Relaxed structures from a DFT study of an N vacancy near the interface of SiO2 on Si3N4

They can include metastable forms and reference structures, such as a clean host or a free molecule. Learned potentials proposed many of the starting structures, and made any amorphous part.

A periodic cell (H22N161O150Si194, charge +1), relaxed in HSE06:
527
Lattice="11.3 11.3 0 -11.3 11.3 0 0.0291 0.0511 25.4063" pbc="T T T"
O -4.999 10.147 0.139
O 6.301 10.149 0.138
Si -4.433 8.629 0.248
Si 6.864 8.629 0.242
N 1.791 6.478 0.348
Si -8.084 9.715 0.298
Si 3.214 9.735 0.305
O -0.804 10.593 0.336
O 10.497 10.59 0.333
O -2.295 5.909 0.357
N -0.583 7.876 0.435
O -2.294 17.199 0.366
N 1.786 17.766 0.354
N -0.586 19.17 0.45
Si -1.667 2.26 0.698
Si -1.666 13.551 0.706
O 4.996 5.926 0.793
N -7.109 8.363 0.82
N 4.194 8.374 0.807
O 4.998 17.219 0.797
N 1.678 9.271 0.88
O -0.213 14.244 0.948
N 1.675 20.563 0.873
O -0.218 2.956 0.951
Si 1.153 2.033 1.062
N -7.526 11.139 1.076
N 3.778 11.149 1.091
Si 1.16 13.326 1.077
Si -5.174 16.101 1.087
Si 6.132 16.098 1.085
N -3.001 3.102 1.298
Si 3.48 3.84 1.33
Si -5.793 10.915 1.28
Si 5.509 10.914 1.285
N -2.998 14.397 1.304
Si 3.483 15.137 1.341
Si -1.293 6.623 1.407
Si -1.293 17.913 1.415
N -5.033 12.341 1.624
N 6.271 12.338 1.628
O -8.745 13.852 1.681
O 2.557 13.852 1.706
N -6.212 14.819 1.73
N 5.093 14.816 1.733
N -4.674 7.969 1.833
N 6.625 7.966 1.826
N -2.035 12.175 1.846
N 9.267 12.181 1.833
Si -0.679 11.132 1.895
Si 10.623 11.136 1.888
N -0.097 5.518 2.006
Si 1.524 6.141 1.97
N -0.098 16.809 2.013
Si 1.522 17.435 1.976
Si -3.526 12.899 2.086
Si 7.777 12.902 2.081
N 0.681 0.89 2.216
N 0.679 12.186 2.229
N 2.715 4.972 2.34
N 2.718 16.272 2.348
N -4.186 5.287 2.432
Si -6.269 8.422 2.377
Si 5.031 8.42 2.37
N -4.189 16.585 2.433
Si 1.306 9.198 2.576
Si 1.302 20.496 2.57
Si -5.782 13.46 2.725
Si 5.522 13.458 2.728
Si -3.264 3.899 2.807
N -6.1 10.062 2.797
N 5.204 10.057 2.8
Si -3.267 15.195 2.811
N -2.151 7.114 2.896
H -1.025 9.055 2.942
N -0.314 9.774 2.862
Si -7.549 11.023 2.874
Si 3.758 11.023 2.885
Si -3.906 18.226 2.948
N -2.152 18.41 2.897
H -1.027 20.361 2.937
N -0.316 21.079 2.857
Si -3.906 6.928 2.953
N 1.478 7.548 3.081
N 1.471 18.848 3.081
N -4.227 13.849 3.421
N 7.079 13.85 3.418
Si -0.32 4.624 3.457
H 3.625 6.885 3.461
N -8.919 10.187 3.507
N 2.385 10.187 3.514
Si -0.321 15.917 3.464
H 3.622 18.193 3.47
N -6.998 12.567 3.627
N 4.31 12.567 3.638
N 0.876 3.43 3.742
N -1.808 3.853 3.742
N -6.901 7.494 3.692
N 4.403 7.486 3.682
N -1.81 15.146 3.747
Si 0.711 1.699 3.825
Si 2.38 4.242 3.847
Si 0.709 12.995 3.836
N 0.875 14.726 3.751
Si 2.378 15.541 3.853
H -1.565 1.889 4.097
H -1.57 13.173 4.104
N -0.834 1.29 4.444
Si -1.646 6.722 4.529
N -0.833 12.587 4.46
Si -1.647 18.016 4.527
N -0.139 6.002 4.645
N -4.479 7.382 4.579
N 6.824 7.381 4.573
N -0.142 17.297 4.649
N 2.414 5.665 4.735
Si 1.346 6.919 4.723
N 2.409 16.967 4.737
Si 1.339 18.22 4.723
N -9.341 12.443 4.903
N 1.962 12.442 4.908
N 3.433 3.523 4.989
N 3.429 14.826 4.999
N -2.865 5.56 5.11
Si 5.243 7.202 5.148
Si -9.407 10.719 5.092
Si 1.895 10.718 5.098
Si -7.775 13.16 5.099
Si 3.525 13.163 5.103
N -2.864 16.854 5.11
Si -6.06 7.209 5.157
H -3.873 13.751 5.218
H 7.422 13.767 5.19
Si -2.27 4.028 5.457
Si -2.27 15.322 5.462
N 0.329 10.415 5.677
N 0.323 21.717 5.668
N -2.04 7.783 5.841
Si -1.015 11.611 5.787
Si 10.281 11.613 5.769
N -2.039 19.081 5.837
Si -3.518 6.852 5.917
Si -3.516 18.148 5.911
Si 3.316 4.983 5.954
N 4.875 5.66 6.012
N -3.225 14.006 5.973
N 8.062 14.015 5.955
Si 3.308 16.29 5.959
N 4.865 16.969 6.021
N 1.865 7.693 6.215
N -8.232 10.143 6.238
N 3.075 10.139 6.239
N 1.854 18.998 6.214
N -2.378 10.686 6.283
N 8.918 10.686 6.263
H -0.46 5.02 6.364
H -5.744 10.664 6.43
H 5.563 10.673 6.395
H -0.466 16.319 6.377
N 5.067 8.272 6.543
N -6.24 8.274 6.556
N -1.13 4.319 6.657
N -7.119 12.831 6.68
N 4.18 12.833 6.683
N -1.136 15.618 6.668
Si -7.948 8.525 6.793
Si 3.36 8.519 6.791
Si -2.01 9.086 6.888
Si -2.013 20.387 6.876
Si -7.018 11.129 6.967
Si 4.293 11.128 6.953
N -0.579 0.851 7.315
N -0.565 12.147 7.329
N 2.298 5.161 7.372
N -4.299 6.558 7.394
Si 0.36 10.636 7.381
N 2.283 16.471 7.376
Si -5.496 16.565 7.42
Si 5.791 16.578 7.429
N -4.293 17.854 7.387
Si 0.35 21.942 7.37
Si 7.465 13.797 7.541
Si -3.819 13.783 7.563
N 6.06 14.849 7.647
Si 1.848 6.782 7.737
N -3.605 9.163 7.743
N 7.69 9.165 7.726
Si 7.972 10.897 7.727
N -5.226 14.837 7.651
Si 1.834 18.093 7.737
Si -4.973 8.139 7.846
Si 6.329 8.131 7.829
Si -3.312 10.895 7.76
N -0.544 9.28 7.943
N -4.498 12.167 7.925
N 6.792 12.171 7.915
N -0.55 20.589 7.941
N -9.672 11.51 8.131
N 1.643 11.511 8.135
Si -6.615 13.842 8.08
Si 4.675 13.851 8.078
Si -1.043 3.805 8.243
Si -1.049 15.095 8.249
N 0.59 3.162 8.269
N 3.187 7.677 8.32
N 0.584 14.459 8.278
N 3.161 18.998 8.328
Si 0.534 1.499 8.394
Si 0.544 12.793 8.41
N -2.371 2.723 8.49
N -2.36 14.006 8.53
Si 1.967 4.061 8.628
Si 1.956 15.366 8.628
N -7.086 10.845 8.699
N 4.232 10.834 8.682
N 4.924 5.534 8.841
N 0.597 6.936 8.932
N -8.028 14.38 8.876
N 3.263 14.389 8.881
N 4.905 16.848 8.85
N 0.578 18.253 8.94
N -2.416 11.165 9.203
N 8.861 11.159 9.178
Si -5.632 11.669 9.236
Si 5.656 11.677 9.229
Si 0.244 8.589 9.274
Si 0.236 19.91 9.278
Si 4.322 7.006 9.427
N 5.641 8.144 9.449
Si -8.709 10.973 9.419
Si 2.612 10.951 9.408
Si 4.3 18.324 9.434
N -5.682 8.154 9.46
Si 9.412 12.756 9.541
N -1.066 4.853 9.602
Si -1.856 12.747 9.601
N -1.096 16.177 9.593
H -6.005 16.272 9.596
H 5.289 16.299 9.609
N -6.202 13.156 9.707
N 5.098 13.167 9.7
N 1.713 9.518 9.815
N -0.217 1.263 9.95
N 1.674 20.853 9.853
N -0.17 12.554 9.98
H -1.921 4.845 10.137
N 1.722 4.824 10.168
Si 0.263 5.738 10.205
H -1.856 15.979 10.227
N 1.704 16.142 10.162
Si 0.244 17.04 10.187
N -4.822 10.659 10.305
N 6.445 10.682 10.341
Si -7.735 13.589 10.405
Si 3.57 13.596 10.407
Si -3.234 11.188 10.696
Si 8.024 11.221 10.654
N -8.901 12.293 10.657
N 2.46 12.262 10.67
Si -5.421 9.145 10.836
Si 5.922 9.132 10.82
N -0.373 8.674 10.876
N 8.433 12.903 10.936
N -0.416 19.988 10.88
N 3.895 6.466 11.022
H -2.474 7.027 11.028
N -2.792 12.87 11.02
N 3.857 17.802 11.029
H -2.513 18.31 10.974
Si 0.645 0.871 11.347
Si 2.924 16.332 11.341
Si 2.938 5.01 11.354
Si 1.209 9.177 11.414
Si 0.711 12.12 11.369
Si 1.168 20.524 11.449
N -7.637 14.754 11.714
N 3.63 14.772 11.712
Si -1.33 18.8 11.676
N -0.095 6.267 11.844
Si -1.309 7.537 11.764
O 7.178 8.69 11.807
O -4.248 8.735 11.915
N 4.558 9.129 11.892
N -6.821 9.184 11.903
N -0.149 17.555 11.85
N 1.077 10.627 12.229
N -2.577 10.735 12.242
N 8.708 10.819 12.198
Si 3.809 7.613 12.289
Si -7.531 7.654 12.305
N -10.373 10.687 12.255
N 2.099 8.027 12.386
Si 9.069 12.534 12.45
N 2.031 19.326 12.379
Si -2.148 12.428 12.527
N -0.527 1.625 12.569
N -0.426 12.793 12.625
O 2.259 5.433 12.787
O 2.219 16.725 12.774
Si 1.189 6.646 12.934
Si 8.041 9.501 12.916
Si 1.158 17.933 12.922
Si -3.849 9.919 13
N -5.185 11.061 13.033
O 5.717 11.278 12.96
O -5.708 16.005 12.95
O 5.502 16.064 12.951
N -1.901 19.562 13.225
N -1.702 8.152 13.311
Si 4.453 10.246 13.253
Si -6.67 10.252 13.306
Si -6.778 14.787 13.251
Si 4.426 14.864 13.286
H -1.117 8.947 13.542
O -8.028 11.126 13.485
O 7.929 12.958 13.547
Si 2.106 10.692 13.594
O -5.851 13.529 13.596
H -1.127 20.112 13.604
N 4.678 7.049 13.748
N -6.661 7.081 13.749
O -3.195 12.921 13.704
O 5.347 13.627 13.7
Si -9.59 10.773 13.764
Si -5.328 5.972 13.921
O -3.867 6.734 13.898
Si 6.414 12.471 13.871
Si -5.34 17.205 13.949
O -3.847 17.949 13.935
Si -4.742 12.436 13.96
Si 0.098 1.908 14.113
O 1.759 12.187 14.102
Si 0.341 13.006 14.119
O 1.121 3.142 14.235
O 0.881 14.491 14.447
O 0.864 7.015 14.489
Si -2.898 7.923 14.514
O 0.76 18.253 14.474
O 3.583 3.696 14.595
N -3.741 9.42 14.646
N 7.568 9.377 14.576
O -10.344 11.918 14.571
O 3.436 15.003 14.605
Si -2.975 19.128 14.622
O 1.478 20.761 14.649
O 1.587 9.614 14.702
N 4.86 9.59 14.83
N -6.457 9.566 14.895
O -1.105 2.091 15.154
Si -6.799 7.941 15.24
Si 4.533 7.957 15.208
O 6.453 11.784 15.335
O -0.701 12.525 15.258
O 6.14 16.466 15.326
Si 2.228 3.308 15.425
Si 1.56 8.165 15.425
O -5.171 16.445 15.373
Si 1.504 19.362 15.436
O -4.876 11.825 15.47
Si 2.118 14.645 15.506
Si -5.008 10.189 15.628
Si 6.304 10.182 15.554
O 3.068 7.716 15.8
O 3.016 18.953 15.79
O -2.181 7.762 15.948
O -2.123 19.041 15.955
O -8.896 13.194 16.244
O -5.703 7.401 16.333
O 5.664 7.441 16.287
O 2.219 13.249 16.393
O 1.569 4.412 16.46
O 1.608 15.824 16.531
Si -4.987 5.976 16.712
Si -0.99 13.092 16.746
Si -4.995 17.295 16.735
Si -1.06 1.984 16.763
O -0.779 5.819 16.823
O 0.844 8.339 16.849
O -0.738 14.668 16.823
O -0.772 17.152 16.918
O 0.792 19.583 16.855
O -2.519 12.836 17.132
O 0.083 0.961 17.242
Si -2.002 6.792 17.225
O -5.15 9.959 17.236
O 6.198 9.991 17.172
O 8.758 12.867 17.169
O -3.48 6.1 17.295
Si 0.164 15.901 17.307
O -3.485 17.448 17.312
Si -1.994 18.105 17.293
O -0.69 3.376 17.438
Si 0.229 4.688 17.381
Si -9.611 12.21 17.37
O -9.327 10.59 17.472
O 1.935 10.644 17.584
Si 1.663 12.265 17.601
O 0.065 12.394 17.737
O 5.495 16.428 17.772
O -5.837 16.493 17.805
Si 1.208 9.281 18.13
Si 1.229 20.568 18.085
O -6.624 14.125 18.374
O 4.757 14.084 18.419
Si -3.318 13.099 18.506
O -4.027 14.563 18.521
Si -5.462 10.784 18.604
Si 5.89 10.763 18.583
Si 8.009 13.098 18.569
O 7.326 14.565 18.637
O -1.659 7.497 18.654
O -6.911 11.49 18.736
O -4.451 12.008 18.665
O 6.881 11.997 18.688
O -9.037 12.883 18.727
Si -5.494 15.225 18.742
O -1.664 18.846 18.691
O -0.184 21.005 18.749
O -0.23 9.678 18.755
O 4.443 11.459 18.768
Si 5.851 15.225 18.773
O 0.575 5.073 18.893
O 2.365 12.892 18.9
O 0.345 15.938 18.893
Si -7.471 12.961 19.124
O 2.122 19.693 19.138
O 2.092 8.397 19.19
Si 3.94 12.938 19.215
Si -1.347 8.823 19.556
Si -1.297 20.172 19.577
O -2.275 12.845 19.703
O 9.082 12.785 19.722
O -2.763 9.556 19.77
O 8.599 9.617 19.798
O 6.086 9.808 19.881
O -5.279 9.859 19.925
O 3.844 6.562 20.213
O -5.538 15.91 20.195
O 5.771 15.943 20.207
O 3.822 17.831 20.198
Si 2.468 18.715 20.408
Si 0.735 4.963 20.494
Si 2.507 7.466 20.476
Si 0.701 16.131 20.451
O 1.842 3.809 20.72
O -7.376 13.413 20.668
O 1.892 15.079 20.734
O 1.244 17.66 20.662
O 4.056 13.422 20.75
O 1.314 6.434 20.906
Si -3.946 9.845 20.852
Si 7.384 9.844 20.859
Si 4.846 5.608 21.086
O -0.727 8.721 21.064
Si 4.839 16.921 21.095
O -0.67 20.049 21.073
Si -2.339 12.288 21.223
O -0.648 4.542 21.283
Si 8.973 12.287 21.259
O -0.635 15.789 21.337
Si 3.132 3.242 21.509
O -3.645 11.331 21.471
O 7.657 11.331 21.496
Si 3.181 14.532 21.543
O -1.075 11.342 21.564
O 10.236 11.359 21.639
O 2.869 8.45 21.72
O 2.774 19.662 21.696
O 3.994 4.539 21.959
O 5.799 6.533 21.978
O -5.531 6.572 21.979
O -4.049 8.726 22.016
O 7.273 8.704 22.003
O 8.959 13.708 22.037
O 4.01 15.851 21.991
Si -0.479 9.949 22.128
O -2.333 13.673 22.06
Si -0.455 21.26 22.165
O 1.101 10.25 22.348
O -10.177 10.255 22.39
Si -1.262 3.555 22.458
Si -1.258 14.809 22.502
O 2.672 13.745 22.831
O -8.645 13.76 22.812
Si -4.5 7.415 22.88
Si 6.816 7.397 22.877
O -0.019 2.69 22.998
Si 2.174 9.205 22.961
O -0.012 13.95 23.044
Si 2.165 20.456 22.958
O -3.225 6.487 23.272
O -3.21 17.773 23.282
O -1.178 9.482 23.503
O -1.173 20.757 23.513
Si 1.403 2.945 23.68
O -1.978 4.338 23.683
O 1.453 4.622 23.747
Si 1.419 14.227 23.699
O -1.982 15.604 23.713
O 1.264 8.15 23.795
O 1.459 15.907 23.752
O 1.241 19.419 23.796
O 3.673 6.547 24.011
O -8.083 9.764 24.047
O 3.669 17.842 24.022
O 3.202 9.833 24.059
Si -2.974 5.369 24.432
N -5.192 7.786 24.402
N 6.112 7.786 24.39
Si -2.972 16.654 24.444
Si 2.536 5.508 24.585
Si 2.536 16.797 24.593
H -1.766 13.111 24.744
H 9.541 13.131 24.731
O 1.497 1.895 24.91
O 1.528 13.182 24.932
O -4.378 4.766 25.022
O -4.383 16.062 25.027
Si -6.596 7.162 25.144
Si 4.705 7.167 25.134
Si -1.345 9.278 25.092
Si -1.345 20.569 25.104
O 3.348 4.242 25.189
O 3.349 15.533 25.2
Si 1.071 7.997 25.387
O -2.861 8.888 25.359
O 8.437 8.887 25.362
Si 1.065 19.282 25.391
